Relaxed structures from a DFT study of interstitial W at the 30° Shockley partial in Si (Fd-3m)

They can include metastable forms and reference structures, such as a clean host or a free molecule. Learned potentials proposed many of the starting structures, and made any amorphous part.

The defect in the dipole's cell (Si576W, charge +1, net moment 1 μB), relaxed in r2SCAN:
577
Lattice="20.5541 -18.8822 0.9265 19.5229 18.8822 -0.7957 0 0 15.3992" pbc="T T T"
Si 11.992 9.034 -0.326
Si 27.569 9.818 -0.261
Si 16.5 5.891 -0.153
Si 25.384 6.665 -0.179
Si 25.364 9.015 -0.183
Si 14.231 9.816 -0.202
Si 14.26 12.188 -0.176
Si 21.017 2.741 -0.052
Si 16.55 3.535 -0.088
Si 23.225 3.53 -0.079
Si 23.173 5.881 -0.128
Si 18.726 6.669 -0.125
Si 18.709 9.025 -0.137
Si 20.933 9.806 -0.133
Si 20.943 12.162 -0.101
Si 23.162 12.947 -0.128
Si 16.504 12.957 -0.107
Si 23.198 15.304 -0.06
Si 16.558 15.316 -0.018
Si 18.805 16.111 -0.005
Si 12.379 -0.41 0.14
Si 14.55 0.391 0.065
Si 21.116 0.387 0.054
Si 30.178 -3.438 0.292
Si 12.421 -2.778 0.267
Si 10.288 -6.037 0.439
Si 10.284 -3.728 0.44
Si 30.308 -5.819 0.483
Si 8.05 -6.731 0.559
Si 5.881 -2.774 0.675
Si 32.699 -2.746 0.794
Si 5.957 -0.393 0.853
Si 3.794 0.411 0.947
Si 39.559 -0.404 1.079
Si 37.369 0.408 1.132
Si 4.07 2.766 1.167
Si 6.337 3.532 1.245
Si 6.38 5.897 1.318
Si 32.955 -0.323 1.374
Si 33.131 3.586 1.451
Si 33.131 5.935 1.487
Si 8.628 6.653 1.515
Si 28.703 6.707 1.61
Si 28.69 9.048 1.634
Si 10.875 9.85 1.567
Si 9.188 -0.625 1.72
Si 10.951 2.696 1.679
Si 30.922 2.834 1.653
Si 13.137 5.882 1.676
Si 26.507 5.888 1.734
Si 15.358 9.035 1.735
Si 28.836 -0.406 1.846
Si 24.348 2.743 1.845
Si 13.174 3.518 1.759
Si 26.55 3.533 1.777
Si 19.843 5.881 1.808
Si 15.367 6.672 1.755
Si 22.06 6.663 1.798
Si 22.039 9.016 1.788
Si 17.592 9.811 1.784
Si 24.255 9.796 1.751
Si 24.256 12.145 1.778
Si 17.612 12.171 1.818
Si 19.842 12.955 1.833
Si 24.477 0.391 1.928
Si 17.678 2.745 1.859
Si 19.896 3.527 1.863
Si 19.895 15.312 1.909
Si 22.119 16.108 1.888
Si 28.839 -2.772 2.019
Si 15.594 -0.399 2.039
Si 22.269 -0.401 1.97
Si 11.247 0.369 2.037
Si 17.799 0.393 1.999
Si 17.973 -16.106 2.107
Si 20.199 -15.317 2.086
Si 20.162 -3.537 2.107
Si 15.719 -2.754 2.126
Si 22.377 -2.753 2.107
Si 20.242 -12.96 2.156
Si 15.822 -12.165 2.212
Si 22.471 -12.181 2.17
Si 15.818 -9.813 2.233
Si 22.48 -9.823 2.197
Si 24.712 -9.051 2.241
Si 18.034 -9.029 2.195
Si 18.009 -6.676 2.179
Si 24.688 -6.693 2.217
Si 13.568 -5.907 2.245
Si 20.226 -5.892 2.166
Si 13.523 -3.553 2.193
Si 26.702 -3.575 2.22
Si 26.923 -5.925 2.294
Si 9.17 -2.885 2.33
W 31.085 -1.976 2.347
Si 29.2 -9.845 2.395
Si 11.388 -9.069 2.353
Si 11.374 -6.73 2.374
Si 31.445 -6.645 2.443
Si 30.926 0.555 2.369
Si 6.944 -5.96 2.503
Si 6.963 -3.62 2.55
Si 33.688 -5.888 2.659
Si 7.261 0.366 2.701
Si 33.778 -3.513 2.787
Si 36.044 -2.737 2.851
Si 2.725 -0.405 2.865
Si 0.536 0.404 2.922
Si 36.319 -0.387 3.069
Si 34.178 0.467 3.213
Si 7.481 2.708 3.153
Si 34.232 2.826 3.352
Si 32.03 6.707 3.432
Si 9.75 3.436 3.535
Si 29.795 3.68 3.545
Si 9.755 5.829 3.474
Si 29.795 6 3.538
Si 11.994 9.037 3.523
Si 11.989 6.654 3.572
Si 14.231 9.823 3.645
Si 27.583 9.805 3.586
Si 14.317 2.738 3.725
Si 27.658 2.73 3.692
Si 16.494 5.887 3.696
Si 23.182 5.88 3.719
Si 18.721 6.667 3.725
Si 25.394 6.668 3.666
Si 18.708 9.024 3.711
Si 25.37 9.019 3.664
Si 20.932 9.807 3.715
Si 14.256 12.197 3.671
Si 20.949 12.165 3.746
Si 23.171 12.95 3.719
Si 16.501 12.961 3.744
Si 27.729 0.348 3.802
Si 21.024 2.742 3.795
Si 16.542 3.529 3.763
Si 23.233 3.527 3.769
Si 16.57 15.32 3.842
Si 23.22 15.308 3.785
Si 18.952 -0.395 3.914
Si 25.528 -0.397 3.898
Si 14.437 0.387 3.946
Si 21.157 0.389 3.891
Si 18.808 16.112 3.852
Si 21.284 -16.111 4.005
Si 23.526 -15.318 4.026
Si 19.045 -2.749 4.023
Si 12.225 -0.428 4.047
Si 16.915 -15.287 4.063
Si 23.58 -12.959 4.098
Si 16.931 -12.938 4.122
Si 19.148 -12.161 4.091
Si 19.146 -9.808 4.118
Si 21.369 -9.031 4.119
Si 21.342 -6.677 4.101
Si 16.898 -5.893 4.105
Si 23.566 -5.901 4.128
Si 16.84 -3.54 4.05
Si 23.474 -3.546 4.07
Si 12.412 -2.775 4.123
Si 25.677 -2.741 4.136
Si 25.823 -12.184 4.161
Si 12.507 -9.84 4.248
Si 25.847 -9.816 4.181
Si 14.711 -9.033 4.168
Si 14.689 -6.683 4.157
Si 28.101 -6.649 4.25
Si 28.09 -9.033 4.295
Si 10.244 -5.918 4.295
Si 10.223 -3.556 4.302
Si 30.489 -3.48 4.318
Si 8.047 -6.73 4.409
Si 30.36 -5.856 4.355
Si 5.922 -2.793 4.517
Si 6.137 -0.431 4.64
Si 32.699 -2.696 4.74
Si 3.931 0.393 4.751
Si 30.946 0.604 4.82
Si 39.515 -0.403 4.972
Si 4.089 2.757 5.007
Si 33.029 -0.361 5.088
Si 37.331 0.413 5.051
Si 6.351 3.521 5.079
Si 6.389 5.89 5.16
Si 33.138 3.632 5.289
Si 33.141 5.966 5.342
Si 30.935 2.881 5.399
Si 8.634 6.649 5.361
Si 10.884 9.835 5.429
Si 10.923 2.682 5.544
Si 13.127 5.872 5.528
Si 28.701 6.705 5.501
Si 28.69 9.046 5.502
Si 13.158 3.504 5.612
Si 26.546 3.525 5.62
Si 26.504 5.882 5.582
Si 15.36 6.665 5.604
Si 22.062 6.663 5.643
Si 15.356 9.03 5.581
Si 22.039 9.015 5.635
Si 17.591 9.807 5.632
Si 24.254 9.794 5.598
Si 24.252 12.143 5.632
Si 28.975 -0.38 5.691
Si 17.682 2.747 5.704
Si 24.342 2.743 5.703
Si 19.898 3.528 5.709
Si 19.845 5.883 5.654
Si 17.615 12.166 5.663
Si 19.846 12.952 5.68
Si 22.133 16.108 5.731
Si 15.629 -0.4 5.843
Si 22.244 -0.402 5.846
Si 17.824 0.394 5.819
Si 24.444 0.391 5.822
Si 19.907 15.309 5.757
Si 20.199 -15.311 5.947
Si 17.973 -16.102 5.975
Si 20.243 -12.954 6.011
Si 22.472 -12.17 6.024
Si 22.487 -9.812 6.047
Si 18.038 -9.023 6.048
Si 18.008 -6.671 6.034
Si 20.224 -5.89 6.021
Si 13.528 -3.557 6.04
Si 20.151 -3.537 5.967
Si 26.912 -3.519 6.044
Si 15.723 -2.754 5.967
Si 22.359 -2.754 5.974
Si 11.089 0.349 5.987
Si 15.831 -12.148 6.061
Si 15.822 -9.801 6.086
Si 24.721 -9.034 6.093
Si 24.709 -6.672 6.066
Si 13.573 -5.91 6.087
Si 26.944 -5.883 6.139
Si 29.157 -2.706 6.075
Si 29.206 -9.85 6.247
Si 11.387 -9.073 6.178
Si 11.377 -6.735 6.174
Si 31.462 -6.669 6.32
Si 9.143 -2.876 6.308
Si 6.938 -5.963 6.357
Si 6.944 -3.625 6.429
Si 33.703 -5.888 6.521
Si 33.81 -3.52 6.659
Si 36.051 -2.755 6.718
Si 2.791 -0.405 6.665
Si 0.602 0.402 6.737
Si 7.094 0.393 6.655
Si 9.144 -0.623 6.963
Si 36.184 -0.39 6.96
Si 7.451 2.724 7.023
Si 33.985 0.445 7.093
Si 34.177 2.804 7.194
Si 9.748 5.831 7.329
Si 32.029 6.725 7.287
Si 9.735 3.443 7.392
Si 29.845 3.556 7.395
Si 29.831 5.914 7.393
Si 11.987 6.647 7.427
Si 11.999 9.024 7.38
Si 27.569 9.816 7.433
Si 27.659 2.761 7.546
Si 16.5 5.892 7.544
Si 25.385 6.662 7.513
Si 25.365 9.012 7.51
Si 14.236 9.812 7.496
Si 14.268 12.18 7.52
Si 27.837 0.415 7.621
Si 14.33 2.738 7.571
Si 21.016 2.742 7.646
Si 16.549 3.535 7.61
Si 23.224 3.531 7.62
Si 23.173 5.882 7.569
Si 18.726 6.669 7.574
Si 18.708 9.025 7.561
Si 20.933 9.805 7.566
Si 20.943 12.162 7.599
Si 23.162 12.947 7.571
Si 16.511 12.953 7.592
Si 23.199 15.303 7.642
Si 25.627 -0.398 7.723
Si 16.595 15.31 7.692
Si 18.827 16.108 7.704
Si 12.379 -0.411 7.839
Si 18.909 -0.395 7.775
Si 14.55 0.391 7.764
Si 21.114 0.389 7.751
Si 21.301 -16.112 7.85
Si 16.878 -15.303 7.916
Si 23.539 -15.321 7.868
Si 23.586 -12.962 7.942
Si 19.139 -12.168 7.943
Si 21.35 -6.673 7.949
Si 16.826 -3.536 7.904
Si 23.523 -3.537 7.9
Si 19.029 -2.748 7.877
Si 25.751 -2.747 7.932
Si 16.917 -12.949 7.974
Si 25.828 -12.192 8.005
Si 19.147 -9.812 7.968
Si 25.846 -9.823 8.027
Si 14.706 -9.03 8.021
Si 21.37 -9.03 7.969
Si 14.679 -6.681 8.011
Si 16.888 -5.89 7.958
Si 23.576 -5.893 7.974
Si 12.419 -2.779 7.965
Si 12.493 -9.814 8.103
Si 28.085 -9.04 8.142
Si 28.088 -6.659 8.093
Si 10.288 -6.039 8.138
Si 10.283 -3.73 8.138
Si 30.331 -3.447 8.096
Si 30.324 -5.837 8.189
Si 8.05 -6.733 8.255
Si 5.882 -2.776 8.376
Si 32.6 -2.706 8.529
Si 5.959 -0.394 8.554
Si 3.797 0.409 8.649
Si 39.569 -0.406 8.782
Si 37.383 0.405 8.841
Si 4.071 2.764 8.868
Si 6.338 3.53 8.945
Si 32.834 -0.371 9.002
Si 6.38 5.895 9.019
Si 33.12 3.617 9.153
Si 33.137 5.954 9.191
Si 8.628 6.648 9.215
Si 28.698 6.721 9.313
Si 28.688 9.057 9.335
Si 10.876 9.839 9.271
Si 9.189 -0.627 9.419
Si 10.951 2.695 9.379
Si 30.912 2.878 9.355
Si 13.138 5.878 9.378
Si 26.504 5.897 9.43
Si 15.36 9.031 9.434
Si 24.256 9.795 9.447
Si 24.346 2.746 9.543
Si 13.175 3.516 9.46
Si 26.543 3.545 9.472
Si 19.843 5.883 9.507
Si 15.368 6.669 9.455
Si 22.061 6.663 9.497
Si 22.04 9.016 9.487
Si 17.593 9.807 9.486
Si 24.257 12.144 9.476
Si 17.614 12.166 9.519
Si 19.843 12.951 9.535
Si 28.833 -0.377 9.619
Si 24.466 0.392 9.626
Si 17.677 2.748 9.558
Si 19.895 3.529 9.562
Si 19.901 15.307 9.619
Si 22.124 16.105 9.595
Si 15.594 -0.397 9.739
Si 22.263 -0.4 9.667
Si 11.248 0.368 9.736
Si 17.799 0.395 9.699
Si 17.977 -16.109 9.81
Si 20.201 -15.315 9.788
Si 20.164 -3.535 9.803
Si 15.715 -2.751 9.827
Si 22.379 -2.753 9.799
Si 20.245 -12.959 9.857
Si 15.825 -12.152 9.914
Si 22.474 -12.177 9.87
Si 15.822 -9.805 9.935
Si 22.486 -9.818 9.896
Si 18.037 -9.024 9.895
Si 24.718 -9.04 9.94
Si 18.011 -6.672 9.879
Si 24.703 -6.679 9.914
Si 13.568 -5.904 9.945
Si 20.227 -5.889 9.865
Si 13.52 -3.551 9.893
Si 26.889 -3.528 9.896
Si 29.115 -2.708 9.942
Si 26.934 -5.89 9.987
Si 9.171 -2.887 10.03
Si 30.893 0.617 9.954
Si 29.201 -9.852 10.096
Si 11.387 -9.064 10.056
Si 11.374 -6.726 10.076
Si 31.449 -6.661 10.151
Si 6.946 -5.963 10.202
Si 6.964 -3.623 10.25
Si 33.697 -5.906 10.356
Si 33.746 -3.542 10.434
Si 7.262 0.364 10.402
Si 36.017 -2.771 10.53
Si 2.728 -0.408 10.568
Si 0.541 0.4 10.624
Si 36.299 -0.418 10.751
Si 34.134 0.382 10.853
Si 7.481 2.705 10.853
Si 34.206 2.764 11.024
Si 32.03 6.715 11.135
Si 9.75 3.434 11.236
Si 29.792 3.718 11.243
Si 9.754 5.826 11.174
Si 29.79 6.025 11.246
Si 11.992 9.03 11.226
Si 11.989 6.649 11.274
Si 14.231 9.811 11.347
Si 27.583 9.805 11.29
Si 14.318 2.738 11.426
Si 27.65 2.774 11.395
Si 16.495 5.887 11.398
Si 23.182 5.882 11.419
Si 18.722 6.666 11.426
Si 25.392 6.676 11.364
Si 18.709 9.023 11.413
Si 25.369 9.024 11.362
Si 20.934 9.806 11.417
Si 14.255 12.179 11.366
Si 20.949 12.163 11.448
Si 23.172 12.947 11.42
Si 16.497 12.952 11.445
Si 27.683 0.409 11.501
Si 21.024 2.744 11.495
Si 16.543 3.529 11.464
Si 23.232 3.529 11.468
Si 16.546 15.311 11.531
Si 23.223 15.305 11.489
Si 18.952 -0.393 11.615
Si 25.514 -0.398 11.595
Si 14.438 0.388 11.647
Si 21.157 0.391 11.591
Si 18.789 16.107 11.552
Si 21.284 -16.114 11.705
Si 23.525 -15.321 11.727
Si 16.839 -3.538 11.748
Si 23.498 -3.544 11.743
Si 19.044 -2.748 11.717
Si 12.226 -0.428 11.747
Si 16.889 -15.312 11.756
Si 16.92 -12.956 11.819
Si 23.578 -12.962 11.798
Si 19.14 -12.171 11.79
Si 19.143 -9.815 11.816
Si 21.367 -9.034 11.817
Si 21.343 -6.678 11.799
Si 16.899 -5.891 11.805
Si 23.567 -5.899 11.821
Si 12.412 -2.774 11.825
Si 25.71 -2.747 11.771
Si 25.82 -12.188 11.86
Si 25.841 -9.821 11.879
Si 14.713 -9.027 11.869
Si 14.69 -6.679 11.858
Si 28.084 -6.663 11.938
Si 30.317 -3.457 11.923
Si 12.509 -9.835 11.951
Si 28.081 -9.042 11.992
Si 10.244 -5.916 11.997
Si 30.321 -5.843 12.031
Si 10.224 -3.555 12.003
Si 8.047 -6.73 12.112
Si 5.925 -2.795 12.219
Si 32.592 -2.733 12.333
Si 6.139 -0.432 12.341
Si 30.933 0.612 12.404
Si 3.932 0.391 12.452
Si 32.973 -0.415 12.734
Si 39.505 -0.408 12.666
Si 37.314 0.397 12.729
Si 4.089 2.755 12.707
Si 6.351 3.519 12.778
Si 6.387 5.887 12.859
Si 33.139 3.604 12.97
Si 33.145 5.944 13.035
Si 30.937 2.859 13.069
Si 8.631 6.646 13.06
Si 10.87 9.84 13.121
Si 10.923 2.682 13.245
Si 13.127 5.872 13.23
Si 28.701 6.71 13.212
Si 28.691 9.05 13.211
Si 28.972 -0.347 13.341
Si 13.159 3.504 13.314
Si 26.537 3.556 13.316
Si 26.498 5.904 13.286
Si 15.361 6.665 13.307
Si 22.062 6.663 13.344
Si 15.356 9.03 13.285
Si 22.039 9.015 13.337
Si 17.591 9.807 13.335
Si 24.255 9.793 13.3
Si 24.253 12.142 13.333
Si 17.683 2.747 13.405
Si 24.343 2.746 13.402
Si 19.899 3.528 13.41
Si 19.845 5.882 13.356
Si 17.613 12.167 13.365
Si 19.844 12.952 13.38
Si 22.126 16.107 13.43
Si 15.63 -0.4 13.544
Si 22.245 -0.4 13.547
Si 17.825 0.395 13.52
Si 24.444 0.393 13.522
Si 19.897 15.309 13.454
Si 20.189 -15.318 13.643
Si 22.365 -2.753 13.648
Si 17.962 -16.116 13.664
Si 20.237 -12.961 13.708
Si 22.467 -12.175 13.722
Si 22.483 -9.816 13.746
Si 18.037 -9.026 13.746
Si 18.008 -6.673 13.732
Si 20.224 -5.891 13.717
Si 13.53 -3.556 13.741
Si 20.155 -3.537 13.654
Si 26.871 -3.518 13.718
Si 15.726 -2.754 13.667
Si 29.083 -2.68 13.723
Si 11.09 0.35 13.687
Si 15.828 -12.155 13.756
Si 15.822 -9.806 13.784
Si 24.716 -9.037 13.791
Si 24.704 -6.675 13.762
Si 13.574 -5.909 13.787
Si 26.936 -5.882 13.83
Si 29.197 -9.853 13.945
Si 11.388 -9.07 13.879
Si 11.378 -6.733 13.876
Si 31.43 -6.661 14.005
Si 9.145 -2.875 14.009
Si 6.938 -5.963 14.059
Si 6.947 -3.625 14.131
Si 33.682 -5.929 14.214
Si 33.727 -3.562 14.242
Si 35.996 -2.765 14.397
Si 2.785 -0.406 14.363
Si 0.593 0.4 14.431
Si 7.095 0.394 14.355
Si 36.173 -0.403 14.64
Si 9.144 -0.622 14.664
Si 33.957 0.386 14.745
Si 7.452 2.725 14.723
Si 34.166 2.763 14.881
Si 9.747 5.833 15.028
Si 32.034 6.711 14.979
Si 9.735 3.444 15.092
Si 29.859 3.521 15.078
Si 29.84 5.893 15.096
Si 11.985 6.653 15.125
Si 27.655 2.783 15.232
Si 27.857 0.448 15.274
Si 14.331 2.738 15.271
Si 25.642 -0.39 15.422
Si 21.296 -16.114 15.546
Si 18.911 -0.397 15.476
Si 16.866 -15.322 15.608
Si 23.536 -15.323 15.566
Si 23.583 -12.964 15.641
Si 19.132 -12.176 15.642
Si 21.345 -6.677 15.648
Si 16.832 -3.538 15.602
Si 23.489 -3.538 15.588
Si 19.038 -2.75 15.572
Si 25.704 -2.746 15.604
Si 16.908 -12.963 15.669
Si 25.825 -12.194 15.704
Si 19.142 -9.819 15.666
Si 25.84 -9.826 15.725
Si 14.707 -9.035 15.719
Si 21.366 -9.035 15.668
Si 14.679 -6.684 15.71
Si 16.889 -5.892 15.656
Si 23.571 -5.896 15.67
Si 12.494 -9.822 15.8
Si 28.078 -9.04 15.841
Si 28.08 -6.658 15.785
